Relaxed surfaces of RuSb2 (Pnnm)

Miller indices refer to the conventional cell with roughly a = 6.0 Å, b = 6.7 Å, c = 3.2 Å. A slab's termination, or an adsorbate's site, needn't be the most stable one. Unless it was free, the lattice is the bulk crystal's, which may come from another functional.

A (110) slab (8 Ru and 16 Sb atoms), relaxed in r2SCAN:
24
Lattice="3.2143 0 0 0 8.9902 0 0 0 31.911" pbc="T T F"
Sb 0 6.847 7.695
Sb 1.607 1.981 8.487
Ru 1.607 8.398 9.223
Ru 0 3.971 9.28
Sb 1.607 5.861 10.188
Sb 0 8.972 11.266
Sb 0 2.861 11.652
Sb 1.607 5.98 13.049
Ru 1.607 3.45 13.709
Ru 0 7.95 13.727
Sb 1.607 0.93 14.508
Sb 0 3.997 15.754
Sb 0 6.893 16.157
Sb 1.607 0.97 17.403
Ru 0 2.94 18.184
Ru 1.607 7.44 18.202
Sb 1.607 4.91 18.862
Sb 0 8.029 20.259
Sb 0 1.918 20.645
Sb 1.607 5.029 21.723
Ru 0 6.919 22.631
Ru 1.607 2.492 22.688
Sb 1.607 8.909 23.424
Sb 0 4.043 24.216

A (010) slab (4 Ru and 8 Sb atoms), relaxed in r2SCAN:
12
Lattice="3.2143 0 0 0 5.9787 0 0 0 26.3869" pbc="T T F"
Sb 0 1.143 7.155
Ru 1.607 2.931 8.303
Sb 0 4.907 9.074
Sb 1.607 1.88 10.581
Ru 0 5.976 11.52
Sb 1.607 4.089 12.455
Sb 0 1.1 13.932
Ru 1.607 2.987 14.867
Sb 0 4.869 15.806
Sb 1.607 1.917 17.313
Ru 0 5.92 18.084
Sb 1.607 4.132 19.232

A (101) slab (10 Ru and 20 Sb atoms), relaxed in r2SCAN:
30
Lattice="6.714 0 0 0 6.788 0 0 0 26.7778" pbc="T T F"
Sb 4.346 2.483 7.263
Sb 5.725 5.877 7.263
Ru 6.633 1.459 7.868
Ru 3.438 4.853 7.868
Sb 2.381 0.452 8.116
Sb 0.976 3.846 8.116
Sb 5.75 0.61 10.087
Sb 4.321 4.004 10.087
Ru 0.019 3.062 10.566
Ru 3.338 6.456 10.566
Sb 2.401 2.061 11.056
Sb 0.956 5.455 11.056
Sb 5.774 2.146 12.883
Sb 4.297 5.54 12.883
Ru 3.357 1.172 13.389
Ru 0 4.566 13.389
Sb 0.94 0.199 13.895
Sb 2.417 3.593 13.895
Sb 4.313 0.284 15.722
Sb 5.758 3.678 15.722
Ru 3.376 2.676 16.212
Ru 6.695 6.07 16.212
Sb 0.964 1.734 16.691
Sb 2.393 5.128 16.691
Sb 4.333 1.893 18.662
Sb 5.738 5.287 18.662
Ru 0.081 0.886 18.91
Ru 3.276 4.28 18.91
Sb 0.989 3.256 19.515
Sb 2.368 6.65 19.515

A (001) slab (10 Ru and 20 Sb atoms), relaxed in r2SCAN:
30
Lattice="5.9787 0 0 0 6.714 0 0 0 28.8844" pbc="T T F"
Sb 1.087 2.341 7.242
Sb 4.892 4.373 7.242
Ru 0 0 7.357
Sb 4.103 0.963 8.784
Ru 2.989 3.357 8.84
Sb 1.876 5.751 8.784
Ru 0 0 10.444
Sb 1.09 2.406 10.426
Sb 4.889 4.308 10.426
Sb 4.079 0.95 12.022
Ru 2.989 3.357 12.036
Sb 1.9 5.764 12.022
Ru 0 0 13.635
Sb 1.094 2.41 13.645
Sb 4.885 4.304 13.645
Sb 4.083 0.947 15.239
Ru 2.989 3.357 15.249
Sb 1.896 5.767 15.239
Ru 0 0 16.849
Sb 1.089 2.407 16.862
Sb 4.889 4.307 16.862
Ru 2.989 3.357 18.441
Sb 4.079 0.951 18.458
Sb 1.9 5.763 18.458
Ru 0 0 20.045
Sb 1.114 2.394 20.101
Sb 4.865 4.32 20.101
Ru 2.989 3.357 21.527
Sb 4.076 1.016 21.643
Sb 1.902 5.698 21.643
